Relaxed point defects in KInGe4Se10 (I-4)

Each is one defect in a periodic cell, named by the atoms that it adds and removes. Nearby atoms may have rearranged, and its site needn't be the most stable one. Unless it was free, the lattice is the bulk crystal's, which may come from another functional.

Se in place of one K atom (Ge12In3K2Se31, charge -3), loosely relaxed in r2SCAN+rVV10:
48
Lattice="4.2255 4.2255 8.0211 -8.4509 8.4509 0 -12.6764 -4.2255 8.0211" pbc="T T T"
Se -5.264 2.059 2.552
Se -8.474 7.937 2.605
Se -11.899 6.566 2.655
In -4.226 0.154 3.987
Se -6.09 7.452 5.135
Se -12.486 4.234 5.209
Se -6.112 -1.067 5.388
Se -10.658 0.972 5.42
Se -2.355 1.197 5.39
Se -4.723 4.206 5.491
Ge -11.708 2.594 6.709
Ge -13.332 5.888 6.694
Ge -3.579 2.588 6.825
Ge -5.278 6.077 6.85
Se -5.909 9.716 7.639
Se -18.375 3.326 7.863
Se -11.513 6.863 7.893
Se -13.464 1.591 7.967
Se -1.688 3.412 8.001
Se 1.558 5.006 7.991
Se -15.17 5.102 7.997
Se -3.332 6.943 7.957
Se -7.982 8.382 7.993
K -0.141 8.508 7.977
K -8.371 -0.08 8.148
Se -9.9 3.251 8.104
Se -11.869 -1.721 8.155
Se -5.119 1.496 8.233
Se -7.036 6.128 8.463
Ge -5.938 3.639 9.21
Ge -6.05 11.548 9.174
Ge -14.197 3.372 9.325
Ge -19.487 4.813 9.305
Ge -10.896 5.067 9.313
Ge -2.671 5.115 9.35
Se -15.723 2.194 10.625
Se -17.994 6.039 10.639
Se -7.33 2.31 10.703
Se -12.586 4.287 10.77
Se -9.499 6.162 10.814
Se -4.186 4.221 10.871
In -16.719 4.183 11.992
In -8.434 4.148 12.077
Se -8.304 0.067 13.173
Se -14.881 5.384 13.299
Se -10.368 3.236 13.564
Ge -9.272 1.514 14.717
Ge -16.244 6.734 14.806

Se in place of one K atom (Ge12In3K2Se31, charge -2, atomic moments summing to 0.6 μB), loosely relaxed in r2SCAN+rVV10:
48
Lattice="4.2255 4.2255 8.0211 -8.4509 8.4509 0 -12.6764 -4.2255 8.0211" pbc="T T T"
Se -5.269 2.077 2.569
Se -11.89 6.583 2.662
Se -8.491 8.074 2.675
In -4.215 0.172 3.994
Se -12.54 4.223 5.187
Se -6.135 7.506 5.246
Se -6.112 -1.021 5.395
Se -10.724 0.954 5.42
Se -2.317 1.2 5.383
Se -4.556 4.259 5.359
Ge -11.779 2.586 6.698
Ge -13.382 5.87 6.675
Ge -3.494 2.658 6.764
Ge -5.134 6.059 6.76
Se -5.635 9.69 7.822
Se -18.465 3.32 7.883
Se 1.561 4.894 7.898
Se -11.599 6.852 7.899
Se -13.519 1.59 7.983
Se -15.235 5.099 7.962
Se -3.296 6.959 7.97
Se -11.928 -1.699 8.126
K -8.457 -0.126 8.11
Se -5.172 1.594 8.066
Se -9.971 3.243 8.085
Se -1.649 3.375 8.057
Se -6.917 5.7 8.311
Se -7.522 8.185 8.732
Ge -5.992 11.577 9.239
Ge -14.252 3.397 9.312
Ge -5.888 3.553 9.309
Ge -19.53 4.866 9.302
Ge -10.969 5.047 9.299
Ge -2.625 5.126 9.328
Se -15.804 2.244 10.609
Se -18.04 6.094 10.629
Se -7.359 2.301 10.684
Se -9.459 6.121 10.702
Se -12.648 4.297 10.781
Se -4.204 4.299 10.855
In -16.807 4.226 11.969
In -8.493 4.15 12.08
Se -8.293 0.132 13.097
Se -14.944 5.378 13.299
Se -10.442 3.226 13.514
Ge -9.298 1.533 14.665
Ge -16.277 6.808 14.719
K -12.785 4.333 15.955

Se in place of one K atom (Ge12In3K2Se31, charge -4, atomic moments summing to 0.7 μB), loosely relaxed in r2SCAN+rVV10:
48
Lattice="4.2255 4.2255 8.0211 -8.4509 8.4509 0 -12.6764 -4.2255 8.0211" pbc="T T T"
Se -5.239 2.084 2.517
Se -8.444 7.9 2.568
Se -11.898 6.576 2.695
In -4.251 0.171 4.005
Se -6.134 7.495 5.156
Se -6.093 -1.147 5.337
Se -2.369 1.343 5.294
Se -12.225 4.226 5.393
Se -10.696 0.832 5.452
Se -4.761 4.271 5.495
Ge -13.239 5.925 6.744
Ge -3.572 2.667 6.805
Ge -11.549 2.479 6.864
Ge -5.323 6.123 6.88
Se -5.997 9.733 7.628
Se -18.402 3.304 7.782
Se -1.664 3.502 7.947
Se -3.353 7.011 7.944
Se -13.457 1.57 8.005
Se 1.572 5.042 8.041
Se -15.126 5.05 7.951
Se -11.636 7.098 7.983
Se -8.053 8.403 8.016
Se -11.85 -1.76 8.091
K -8.218 -0.183 8.06
Se -5.08 1.561 8.235
Se -9.763 2.823 8.334
Se -7.073 6.149 8.505
Ge -5.96 3.677 9.223
Ge -10.925 5.018 9.238
Ge -6.071 11.547 9.186
Ge -19.476 4.788 9.253
Ge -2.67 5.177 9.318
Ge -14.164 3.364 9.371
Se -15.792 2.168 10.565
Se -17.993 6.017 10.589
Se -7.259 2.316 10.756
Se -4.178 4.301 10.845
Se -9.535 6.163 10.815
Se -12.656 4.318 10.863
In -16.753 4.138 11.946
In -8.481 4.176 12.047
Se -8.406 0.025 13.143
Se -14.943 5.374 13.262
Se -10.422 3.211 13.523
Ge -9.302 1.52 14.684
Ge -16.302 6.712 14.78
K -12.769 4.33 15.906

Se in place of one In atom (Ge12In2K3Se31, charge +1), relaxed in r2SCAN+rVV10:
48
Lattice="4.2255 4.2255 8.0211 -8.4509 8.4509 0 -12.6764 -4.2255 8.0211" pbc="T T T"
Ge -10.034 7.687 1.35
Se -5.297 1.885 2.697
Se -11.594 6.536 2.714
Se -8.414 8.469 2.855
Se -4.219 -0.014 4.02
Se -12.647 4.201 5.177
Se -4.195 4.276 5.205
Se -6.139 -1.08 5.298
Se -2.287 1.101 5.312
Se -10.732 0.996 5.395
Se -6.159 7.449 5.421
Ge -11.843 2.58 6.69
Ge -3.452 2.623 6.693
Ge -13.437 5.821 6.674
Ge -5.031 5.88 6.718
Se -11.785 -1.599 8.008
Se -13.591 1.62 7.987
Se -5.141 1.576 7.981
Se -10.047 3.323 8.036
Se -1.6 3.273 8.027
Se -6.851 5.127 8.031
Se -15.287 5.187 7.997
Se -3.27 6.838 8.03
Se -11.738 6.852 7.967
K -8.409 8.347 8.018
K -8.557 0.031 8.128
Se -18.518 3.298 8.068
Se 1.588 5.151 8.086
Se -5.165 10.053 8.058
Ge -14.314 3.436 9.32
Ge -5.882 3.385 9.332
Ge -11.043 5.044 9.345
Ge -2.627 4.978 9.342
Ge -19.484 5.055 9.348
Se -15.903 2.311 10.6
Se -17.918 6.189 10.644
Se -7.431 2.264 10.656
Se -9.479 6.165 10.656
Se -4.249 4.184 10.835
Se -12.705 4.275 10.82
In -16.902 4.238 12.022
In -8.468 4.211 12.043
Se -8.492 -0.021 13.244
Se -10.418 3.171 13.409
Se -14.985 5.24 13.45
Ge -9.281 1.624 14.729
Ge -16.107 6.821 14.745
K -12.614 4.316 15.929

K in place of one Se atom (Ge12In3K4Se29, charge +1), relaxed in r2SCAN+rVV10:
48
Lattice="4.2255 4.2255 8.0211 -8.4509 8.4509 0 -12.6764 -4.2255 8.0211" pbc="T T T"
Ge -9.721 7.832 1.155
Se -5.161 1.989 2.63
Se -10.852 6.784 2.915
In -4.485 8.291 3.811
In -4.057 0.058 3.985
Se -12.825 4.11 5.046
Se -6.098 -1.037 5.16
Se -10.916 0.888 5.271
Se -4.068 4.245 5.342
K 0.731 2.734 5.527
Se -6.24 7.356 5.457
Se -2.218 1.008 5.558
Ge -13.53 5.83 6.526
Ge -11.976 2.515 6.564
Ge -5.042 5.849 6.765
Ge -3.342 2.577 6.852
Se -11.875 -1.778 7.736
Se -11.713 6.758 7.704
Se -15.409 5.107 7.806
Se -5.338 10.107 7.787
Se -13.679 1.532 7.898
Se -18.735 3.179 7.858
Se -10.13 3.206 7.873
K -8.507 -0.049 8.01
Se 1.553 5.179 8.045
Se -5.103 1.574 8.073
Se -6.856 5.13 8.118
Se -3.331 6.907 8.085
Se -1.565 3.246 8.273
Ge -14.428 3.4 9.149
Ge -20.071 4.726 9.087
Ge -11.103 4.985 9.133
Ge -5.841 3.389 9.389
Ge -2.545 5.083 9.403
Se -16.055 2.245 10.376
Se -9.561 6.086 10.494
Se -12.794 4.258 10.619
K -6.014 7.484 10.561
Se -7.389 2.201 10.667
Se -18.753 5.826 10.713
Se -4.244 4.338 10.881
In -8.653 4.115 11.874
Se -8.77 -0.092 12.999
Se -15.164 5.242 13.008
Se -10.658 3.104 13.174
Ge -16.248 6.719 14.431
Ge -9.467 1.62 14.503
K -12.788 4.31 15.729

K in place of one Se atom (Ge12In3K4Se29, charge -1), relaxed in r2SCAN+rVV10:
48
Lattice="4.2255 4.2255 8.0211 -8.4509 8.4509 0 -12.6764 -4.2255 8.0211" pbc="T T T"
Ge -10.079 7.783 1.203
Ge -7.392 9.011 2.02
Se -5.423 1.927 2.601
In -4.263 -0.068 3.853
K 1.122 2.916 5.03
Se -4.144 4.25 5.099
Se -6.155 7.419 5.091
Se -12.705 4.137 5.165
Se -10.732 0.971 5.319
Se -2.346 1.026 5.252
Se -6.151 -1.047 5.364
Ge -5.081 5.907 6.491
Ge -3.491 2.555 6.609
Ge -13.398 5.873 6.643
K -9.615 -2.391 6.692
Ge -11.813 2.549 6.676
Se -5.352 1.611 7.748
Se 1.183 5.02 7.666
Se -11.53 6.864 7.716
Se -5.526 10.064 7.663
Se -6.895 5.24 7.877
Se -3.35 6.861 7.864
K -16.915 0.059 8.013
Se -13.542 1.605 8.003
Se -9.992 3.214 8.018
Se -1.731 3.125 8.095
Se -15.14 5.264 8.132
Se -18.848 3.189 8.45
Se -12.272 -1.71 8.551
Ge -5.994 3.412 9.145
Ge -2.655 5.016 9.2
Ge -10.908 5.093 9.161
Ge -14.182 3.446 9.335
K -6.01 7.6 10.346
Se -7.557 10.732 10.419
Se -7.511 2.296 10.524
Se -17.931 6.178 10.476
Se -9.361 6.199 10.524
Se -15.718 2.356 10.685
Se -4.387 4.301 10.651
Se -12.529 4.384 10.728
In -16.83 4.396 11.908
In -8.504 4.214 11.969
Se -8.318 0.19 13.433
Se -10.426 3.282 13.413
Se -14.957 5.367 13.447
Ge -9.482 1.703 14.894
Ge -16.199 6.776 14.857

K in place of one In atom (Ge12In2K4Se30, charge -2), loosely relaxed in r2SCAN+rVV10:
48
Lattice="4.2255 4.2255 8.0211 -8.4509 8.4509 0 -12.6764 -4.2255 8.0211" pbc="T T T"
Se -8.57 8.248 2.613
Se -5.674 2.83 2.655
In -4.284 8.312 3.951
K -4.041 0.398 4.105
Se -6.186 6.906 5
Se -13.067 4.29 5.241
Se -10.866 1.12 5.376
Se -3.607 3.839 5.397
Se -6.554 -0.962 5.691
Se -1.536 0.985 6.171
Ge -4.943 5.498 6.413
Ge -12.041 2.693 6.628
Ge -13.826 5.922 6.817
Ge -2.794 2.536 7.238
Se -6.819 4.641 7.606
Se -5.063 10.02 7.636
Se -3.571 6.942 7.68
Se -18.489 3.411 7.805
Se -10.142 3.382 7.882
Se 1.509 4.981 7.877
Se -11.848 -1.611 8.017
Se -13.643 1.564 7.983
Se -11.936 6.82 7.994
K -0.249 8.6 8.01
K -8.581 0.11 8.107
K -7.776 7.966 8.121
Se -15.395 5.083 8.389
Se -4.604 1.573 8.507
Se -1.471 3.744 8.789
Ge -5.982 11.601 9.145
Ge -19.591 4.961 9.273
Ge -11.123 5.039 9.288
Ge -14.281 3.301 9.44
Ge -5.717 3.461 9.375
Ge -2.721 5.628 9.466
Se -9.479 6.143 10.531
Se -7.335 10.368 10.466
Se -7.368 2.325 10.61
Se -15.814 2.115 10.724
Se -18.101 6.054 10.698
Se -4.558 4.917 10.818
Se -12.534 3.991 10.866
In -8.484 4.22 11.967
Se -8.446 0.152 13.075
Se -14.95 5.362 13.072
Se -10.412 3.277 13.446
Ge -16.054 6.887 14.452
Ge -9.332 1.63 14.698

Ge in place of one Se atom (Ge13In3K3Se29, charge -2), loosely relaxed in r2SCAN+rVV10:
48
Lattice="4.2255 4.2255 8.0211 -8.4509 8.4509 0 -12.6764 -4.2255 8.0211" pbc="T T T"
K -4.128 4.244 0.131
Ge -10.137 7.641 1.269
Se -11.724 6.548 2.566
Se -5.449 1.961 2.674
Se -8.503 8.395 2.802
In -4.304 0.045 3.981
In -4.237 8.353 4.002
Se -4.075 4.208 5.097
Se -12.382 4.258 5.208
Se -6.143 -1.135 5.382
Se -6.119 7.329 5.369
Se -2.36 0.896 5.478
Se -10.564 1.039 5.495
Ge -3.478 2.593 6.657
Ge -13.329 5.82 6.683
Ge -11.368 2.817 6.844
Ge -5.025 5.71 6.824
Se -2.842 6.867 7.472
Se -7.944 4.516 7.678
K -8.342 -0.284 7.91
Se -15.189 4.989 7.915
Se -5.234 10.04 7.937
Se -11.786 -1.606 8.041
Se -5.289 1.689 7.966
Se -18.561 3.264 8.035
Se 1.535 5.161 8.016
K -8.43 8.054 7.967
Se -13.169 1.701 8.113
Se -11.707 6.836 8.108
Se -1.785 3.136 8.25
Ge -9.665 3.031 8.666
Ge -6.225 3.578 9.084
Ge -2.651 5.204 9.096
Ge -19.539 4.999 9.345
Ge -14.151 3.409 9.385
Ge -10.937 5.001 9.522
Se -4.678 4.885 10.342
Se -15.806 2.258 10.585
Se -17.917 6.099 10.592
Se -7.331 2.426 10.849
Se -9.622 6.383 10.945
Se -12.768 4.451 10.965
In -8.364 4.452 12.143
Se -8.504 0.057 13.233
Se -15.001 5.372 13.309
Se -10.357 3.329 13.48
Ge -9.305 1.688 14.735
Ge -16.165 6.828 14.696

Ge in place of one K atom (Ge13In3K2Se30, charge +1), loosely relaxed in r2SCAN+rVV10:
48
Lattice="4.2255 4.2255 8.0211 -8.4509 8.4509 0 -12.6764 -4.2255 8.0211" pbc="T T T"
Ge -10.224 7.673 1.343
Se -5.27 1.849 2.41
Se -8.529 8.218 2.874
In -4.376 -0.132 3.923
Se -4.528 4.023 4.947
Se -2.439 0.985 5.234
Se -12.981 4.049 5.243
Se -6.287 -1.121 5.364
Se -10.874 0.877 5.496
Se -6.212 7.582 5.733
Ge -5.255 5.552 6.498
Ge -3.571 2.5 6.559
Ge -11.962 2.535 6.729
Ge -13.557 5.811 6.709
Se -5.351 10.409 7.577
Se -1.763 3.488 7.727
Se -3.514 6.766 7.723
Se -11.696 6.838 7.753
Se -5.187 1.529 8.012
Se -10.099 3.298 7.964
K -8.52 -0.007 8.099
K -16.68 0.198 8.05
Se -6.956 5.08 8.053
Se 1.594 5.259 8.089
Se -11.788 -1.567 8.168
Se -15.33 5.165 8.162
Se -13.537 1.622 8.294
Se -18.489 3.318 8.279
Ge -5.814 7.916 8.347
Ge -2.722 5.012 9.246
Ge -10.997 5.115 9.214
Ge -5.924 3.329 9.353
Ge -14.271 3.519 9.515
Ge -19.603 5.052 9.517
Se -9.299 6.165 10.425
Se -7.596 10.641 10.472
Se -7.469 2.235 10.681
Se -4.339 4.333 10.786
Se -15.829 2.387 10.882
Se -12.585 4.486 10.851
Se -18.156 6.244 10.919
In -8.56 4.242 11.982
In -16.885 4.371 12.145
Se -8.227 0.216 13.253
Se -10.455 3.214 13.43
Se -14.896 5.345 13.49
Ge -15.919 7.016 14.732
Ge -9.249 1.727 14.768

Ge in place of one In atom (Ge13In2K3Se30, charge +1), loosely relaxed in r2SCAN+rVV10:
48
Lattice="4.2255 4.2255 8.0211 -8.4509 8.4509 0 -12.6764 -4.2255 8.0211" pbc="T T T"
Ge -10.06 7.758 1.385
Se -5.203 1.691 2.684
Se -11.669 6.666 2.752
Se -8.433 8.536 2.891
Ge -4.239 -0.039 3.989
Se -2.471 0.972 5.209
Se -12.549 4.234 5.159
Se -4.247 4.26 5.174
Se -6.005 -0.979 5.254
Se -10.706 0.999 5.393
Se -6.116 7.475 5.486
Ge -3.547 2.551 6.621
Ge -13.363 5.87 6.626
Ge -11.817 2.592 6.683
Ge -4.987 5.866 6.737
Se -5.267 1.562 7.913
Se -1.646 3.108 7.941
Se -15.254 5.22 7.898
Se -11.772 -1.584 7.99
Se -13.576 1.663 7.987
Se -3.17 6.726 8.042
Se -11.672 6.87 7.953
Se -18.55 3.3 8.114
Se -10.045 3.312 8.076
Se -6.8 5.16 8.087
Se 1.574 5.23 8.118
K -8.397 8.305 8.059
Se -5.222 10.091 8.121
K -8.607 0.041 8.162
Ge -5.897 3.351 9.338
Ge -14.317 3.499 9.287
Ge -2.575 4.825 9.325
Ge -19.504 5.082 9.365
Ge -11.023 5.067 9.356
Se -15.908 2.366 10.565
Se -7.451 2.255 10.677
Se -17.922 6.207 10.654
Se -9.471 6.185 10.685
Se -4.2 4.038 10.818
Se -12.736 4.356 10.804
In -16.903 4.259 12.031
In -8.455 4.223 12.055
Se -8.53 -0.039 13.274
Se -10.417 3.174 13.395
Se -15.028 5.224 13.54
Ge -9.292 1.637 14.739
Ge -16.151 6.829 14.806
K -12.558 4.379 15.889

Ge in place of one In atom (Ge13In2K3Se30, charge -1), relaxed in r2SCAN+rVV10:
48
Lattice="4.2255 4.2255 8.0211 -8.4509 8.4509 0 -12.6764 -4.2255 8.0211" pbc="T T T"
Ge -10.093 7.577 1.302
Se -5.239 2.058 2.607
Se -11.62 6.414 2.551
Se -8.47 8.438 2.79
Ge -4.261 -0.018 4.021
In -4.223 8.418 4.011
Se -4.216 4.22 5.229
Se -12.719 4.256 5.231
Se -10.752 1.047 5.388
Se -6.191 7.399 5.355
Se -6.308 -1.036 5.497
Se -2.237 1.026 5.451
Ge -11.89 2.609 6.694
Ge -3.359 2.594 6.71
Ge -13.561 5.886 6.724
Ge -5.054 5.858 6.695
Se -5.107 10.038 7.938
Se -11.727 -1.629 7.979
K -8.416 -0.02 8.005
Se -13.614 1.585 7.982
Se -5.127 1.638 8.007
Se -18.48 3.285 8.033
Se 1.624 5.119 8.024
Se -6.869 5.159 8.05
Se -11.762 6.829 7.989
Se -3.357 6.89 7.996
K -8.435 8.537 7.989
Se -10.072 3.285 8.052
Se -1.611 3.367 8.095
Se -15.301 5.132 8.13
K -0.065 8.404 8.057
Ge -19.495 5.006 9.338
Ge -11.052 5.034 9.347
Ge -14.308 3.373 9.374
Ge -5.829 3.45 9.35
Ge -2.568 5.13 9.378
Se -7.405 2.306 10.645
Se -9.487 6.172 10.648
Se -15.864 2.227 10.68
Se -17.937 6.139 10.652
Se -12.644 4.168 10.852
Se -4.223 4.295 10.85
In -8.459 4.229 12.025
Se -8.398 0.023 13.195
Se -14.927 5.277 13.332
Se -10.388 3.201 13.429
Ge -9.249 1.617 14.708
Ge -16.058 6.815 14.679

In in place of one Se atom (Ge12In4K3Se29, charge +1), relaxed in r2SCAN+rVV10:
48
Lattice="4.2255 4.2255 8.0211 -8.4509 8.4509 0 -12.6764 -4.2255 8.0211" pbc="T T T"
Ge -9.622 7.84 1.11
Se -5.011 2.013 2.694
Se -10.81 6.769 2.899
In -4.415 8.328 3.773
In -3.989 0.059 4.048
In -8.378 8.536 4.13
Se -12.55 4.241 5.14
Se -6.022 -1.024 5.224
Se -10.811 0.92 5.439
Se -4.086 4.282 5.403
Se -6.072 7.442 5.601
Se -2.218 1.007 5.735
Ge -13.468 5.848 6.61
Ge -11.848 2.588 6.675
Ge -3.323 2.679 6.947
Ge -4.923 5.871 6.92
Se -11.817 -1.755 7.621
Se -18.655 3.212 7.708
Se -13.663 1.582 7.834
Se -15.386 5.126 7.822
Se -5.207 10.095 7.817
Se -11.781 6.805 7.968
K -8.394 0.091 8.123
Se -10.068 3.277 8.08
Se 1.63 5.195 8.102
Se -1.476 3.413 8.226
Se -6.784 5.18 8.21
Se -3.249 6.958 8.217
Se -5.009 1.664 8.251
Ge -19.947 4.763 8.945
K -8.207 8.571 8.897
Ge -14.444 3.38 9.146
Ge -11.157 4.987 9.336
Ge -5.758 3.499 9.55
Ge -2.468 5.138 9.529
Se -16.119 2.235 10.318
Se -12.86 4.12 10.723
Se -18.704 5.846 10.655
Se -7.338 2.321 10.79
Se -9.708 6.153 10.755
Se -4.131 4.39 11.02
In -8.565 4.227 12.046
Se -8.825 -0.098 12.942
Se -15.114 5.297 12.94
Se -10.619 3.143 13.204
Ge -16.244 6.761 14.35
Ge -9.465 1.591 14.475
K -12.809 4.248 15.671

In in place of one Se atom (Ge12In4K3Se29, charge -1), loosely relaxed in r2SCAN+rVV10:
48
Lattice="4.2255 4.2255 8.0211 -8.4509 8.4509 0 -12.6764 -4.2255 8.0211" pbc="T T T"
Ge -10.079 7.647 1.495
Se -5.305 1.899 2.639
In -8.486 8.443 3.597
In -4.254 -0.102 3.926
Se -4.313 4.225 5.095
Se -12.514 4.295 5.205
Se -2.279 0.966 5.295
Se -6.245 7.472 5.265
Se -10.705 1.076 5.37
Se -6.138 -0.983 5.472
Ge -3.521 2.58 6.587
Ge -5.017 5.894 6.611
Ge -11.832 2.618 6.714
Ge -13.432 5.866 6.708
Se -5.317 1.641 7.873
Se -3.196 6.791 7.887
K -16.884 0.023 8.015
K -8.556 -0.026 7.951
Se -13.587 1.629 7.986
Se -1.699 3.205 7.97
Se -15.263 5.149 8.012
Se -6.811 5.245 8.037
Se -11.706 6.867 8.021
K -8.396 8.447 7.95
Se -11.757 -1.585 8.065
Se -18.52 3.307 8.118
Se -10.041 3.277 8.117
Se 1.557 5.175 8.116
Se -5.17 10.023 8.1
Ge -14.289 3.437 9.349
Ge -5.9 3.43 9.3
Ge -2.594 4.987 9.287
Ge -11.019 5.055 9.377
Ge -19.561 5.042 9.534
Se -7.734 10.671 10.42
Se -17.698 6.239 10.459
Se -7.443 2.302 10.645
Se -15.831 2.322 10.691
Se -9.442 6.168 10.678
Se -4.228 4.176 10.781
Se -12.679 4.282 10.856
In -16.899 4.346 11.983
In -8.454 4.21 12.09
Se -8.515 -0.019 13.341
Se -10.392 3.206 13.462
Se -15.011 5.22 13.511
Ge -9.285 1.647 14.835
Ge -16.118 6.806 14.842

In in place of one Se atom (Ge12In4K3Se29, charge -2, atomic moments summing to 0.7 μB), relaxed in r2SCAN+rVV10:
48
Lattice="4.2255 4.2255 8.0211 -8.4509 8.4509 0 -12.6764 -4.2255 8.0211" pbc="T T T"
K -4.336 4.109 0.128
Ge -9.995 7.213 1.43
Se -5.154 1.742 2.611
In -8.414 8.333 3.254
In -3.936 -0.158 3.875
Se -1.748 0.811 4.872
Se -6.538 7.517 4.931
Se -4.531 4.31 5.194
Se -12.333 4.417 5.291
Se -10.678 1.177 5.447
Se -5.9 -0.837 5.473
Ge -3.706 2.394 6.433
Ge -13.364 5.956 6.75
Ge -5.053 6.034 6.706
Ge -11.75 2.724 6.823
Se -11.548 -1.566 7.765
Se -1.808 3.113 7.843
K -8.588 8.439 7.787
Se -5.362 9.833 7.753
Se -15.256 5.178 7.937
K -8.415 0.107 7.986
Se -13.555 1.69 7.973
Se -5.534 1.759 8.016
Se -3.134 6.766 8.056
Se -18.741 3.163 8.237
Se -11.772 6.981 8.205
Se -9.985 3.393 8.252
Se -6.819 5.431 8.267
Se 1.842 5.131 8.405
Ge -14.336 3.472 9.329
Ge -2.513 4.854 9.274
Ge -5.957 3.541 9.437
Ge -19.561 5.222 9.415
Ge -11.038 5.139 9.509
Se -17.648 6.244 10.362
Se -7.715 10.467 10.383
Se -15.892 2.313 10.619
Se -7.497 2.429 10.844
Se -4.152 4.141 10.84
Se -12.751 4.282 10.882
Se -9.575 6.281 10.912
In -17.047 4.281 11.933
In -8.508 4.311 12.253
Se -8.585 -0.042 13.288
Se -15.103 5.165 13.424
Se -10.438 3.208 13.611
Ge -16.213 6.74 14.752
Ge -9.246 1.603 14.852

In in place of one Ge atom (Ge11In4K3Se30, charge -1), loosely relaxed in r2SCAN+rVV10:
48
Lattice="4.2255 4.2255 8.0211 -8.4509 8.4509 0 -12.6764 -4.2255 8.0211" pbc="T T T"
Ge -10.092 7.607 1.37
Se -5.301 1.955 2.618
Se -8.581 8.272 3
In -4.221 0.01 3.959
Se -4.254 4.233 5.182
Se -12.607 4.277 5.188
Se -10.729 1.093 5.308
Se -2.286 1.081 5.312
Se -6.174 7.404 5.326
Se -6.154 -0.953 5.408
Ge -11.851 2.614 6.673
Ge -3.463 2.581 6.665
Ge -13.467 5.9 6.663
Ge -5.051 5.871 6.669
K -8.378 8.48 7.845
Se -11.767 -1.47 7.94
Se -5.254 1.624 7.922
Se -3.265 6.799 7.941
Se -11.703 6.869 7.944
K -16.833 0.028 7.994
Se -13.563 1.638 8.006
Se -15.29 5.165 7.975
Se -5.162 10.033 8.02
K -8.545 -0.088 8.08
Se -18.435 3.099 8.119
Se -1.671 3.222 8.068
Se -10.057 3.302 8.059
Se -6.838 5.197 8.071
Se 1.651 5.177 8.111
Ge -5.898 3.406 9.339
Ge -14.318 3.457 9.323
Ge -2.613 5.01 9.338
Ge -11.023 5.074 9.331
In -19.474 5.052 9.469
Se -7.615 10.737 10.508
Se -15.844 2.292 10.636
Se -9.446 6.181 10.636
Se -7.455 2.28 10.654
Se -4.24 4.174 10.825
Se -12.714 4.36 10.804
Se -17.681 6.298 10.75
In -16.867 4.264 12.025
In -8.492 4.216 12.063
Se -8.434 -0.053 13.322
Se -10.431 3.098 13.356
Se -14.959 5.08 13.545
Ge -9.21 1.649 14.763
Ge -16.014 6.755 14.793
